Relaxed structures from a DFT study of these cases:
- solid C12H24Si3 (SMILES C[Si](C)(C)C#C[Si](C)(C)C#C[Si](C)(C)C); molecular crystal, 2 formula units per primitive cell
- gaseous C12H24Si3 (SMILES C[Si](C)(C)C#C[Si](C)(C)C#C[Si](C)(C)C); 2 formula units per primitive cell

They can include metastable forms, forms that only their symmetry keeps from distorting, and reference structures, such as a clean host or a free molecule. Many lattices were held, and may come from another functional.

The crystal (C12H24Si3), relaxed in rev-vdW-DF2 with the lattice free:
{"group": "Fdd2", "cell": {"a": 18.428, "b": 30.987, "c": 5.774}, "sites": [["C", "16b", 0.0047, 0.3436, 0.0261], ["C", "16b", 0.0281, 0.2125, 0.0958], ["C", "16b", 0.0469, 0.0409, 0.7269], ["C", "16b", 0.0664, 0.4729, 0.853], ["C", "16b", 0.1109, 0.1272, 0.1801], ["C", "16b", 0.1126, 0.4544, 0.736], ["H", "16b", 0.0063, 0.0582, 0.8322], ["H", "16b", 0.0082, 0.2425, 0.176], ["H", "16b", 0.0183, 0.303, 0.5084], ["H", "16b", 0.0199, 0.1404, 0.6775], ["H", "16b", 0.0389, 0.3169, 0.0889], ["H", "16b", 0.04, 0.3674, 0.9392], ["H", "16b", 0.0685, 0.2207, 0.9621], ["H", "16b", 0.0696, 0.107, 0.094], ["H", "16b", 0.0775, 0.0645, 0.6232], ["H", "16b", 0.0846, 0.0247, 0.8473], ["H", "16b", 0.0991, 0.387, 0.2988], ["H", "16b", 0.1112, 0.3569, 0.5591], ["Si", "8a", 0, 0, 0.5409], ["Si", "16b", 0.0671, 0.1752, 0.3194]]}

A free molecule (12 C, 24 H and 3 Si atoms), relaxed in rev-vdW-DF2:
39
pbc="F F F"
H -2.698 -2.569 -1.807
H -1.808 -3.659 -0.705
H -0.926 -2.719 -1.937
H -3.05 -2.162 1.78
H -3.942 -1.074 0.678
H -2.857 -0.394 1.92
H -3.358 2.465 -3.895
H -3.069 4.219 -3.77
H -3.835 3.341 -2.421
H -1.649 4.393 -0.45
H 0.073 4.111 -0.797
H -0.851 5.283 -1.772
H 0.914 2.574 -3.388
H -0.003 3.724 -4.394
H -0.33 1.976 -4.512
H 1.752 -3.786 3.887
H 3.529 -3.84 3.773
H 2.528 -4.417 2.415
H 3.992 -2.465 0.461
H 4.044 -0.722 0.816
H 5.011 -1.859 1.791
H 2.683 0.387 3.405
H 3.63 -0.739 4.411
H 1.851 -0.724 4.519
C -1.473 0.3 -0.918
C 0.006 -1.507 0.912
C -1.44 1.357 -1.539
C 1.047 -1.681 1.538
C -1.768 -2.692 -1.23
C -2.988 -1.223 1.209
C -3.066 3.272 -3.206
C -0.906 4.31 -1.258
C -0.077 2.79 -3.815
C 2.604 -3.652 3.204
C 4.048 -1.724 1.272
C 2.702 -0.63 3.827
Si -1.565 -1.288 -0.007
Si -1.372 2.948 -2.464
Si 2.616 -1.924 2.47

A free molecule (12 C, 24 H and 3 Si atoms), relaxed in rev-vdW-DF2:
39
pbc="F F F"
H 2.098 3.544 -0.778
H 3.336 2.536 0.025
H 1.796 2.889 0.853
H 3.338 0.569 -2.45
H 2.102 1.581 -3.251
H 1.799 -0.156 -2.985
H -3.954 0.026 0.227
H -5.273 1.209 0.026
H -3.845 1.619 1.011
H -3.336 4.178 -0.71
H -3.163 4.044 -2.476
H -4.758 3.808 -1.717
H -4.961 0.971 -3.122
H -3.652 -0.213 -2.876
H -3.361 1.242 -3.858
H 4.035 -1.654 3.405
H 3.216 -2.914 4.364
H 2.472 -1.305 4.181
H 0.553 -4.224 3.238
H -0.15 -2.594 3.069
H -0.08 -3.681 1.662
H 2.667 -4.306 0.304
H 3.342 -4.851 1.861
H 4.159 -3.568 0.934
C -0.31 1.383 -1.082
C 1.741 -0.287 0.245
C -1.516 1.556 -1.225
C 1.919 -1.24 0.996
C 2.253 2.672 -0.123
C 2.256 0.745 -2.551
C -4.179 1.096 0.102
C -3.678 3.625 -1.598
C -3.876 0.861 -2.963
C 3.053 -2.081 3.661
C 0.462 -3.357 2.564
C 3.176 -3.97 1.221
Si 1.496 1.137 -0.884
Si -3.331 1.788 -1.424
Si 2.155 -2.677 2.123
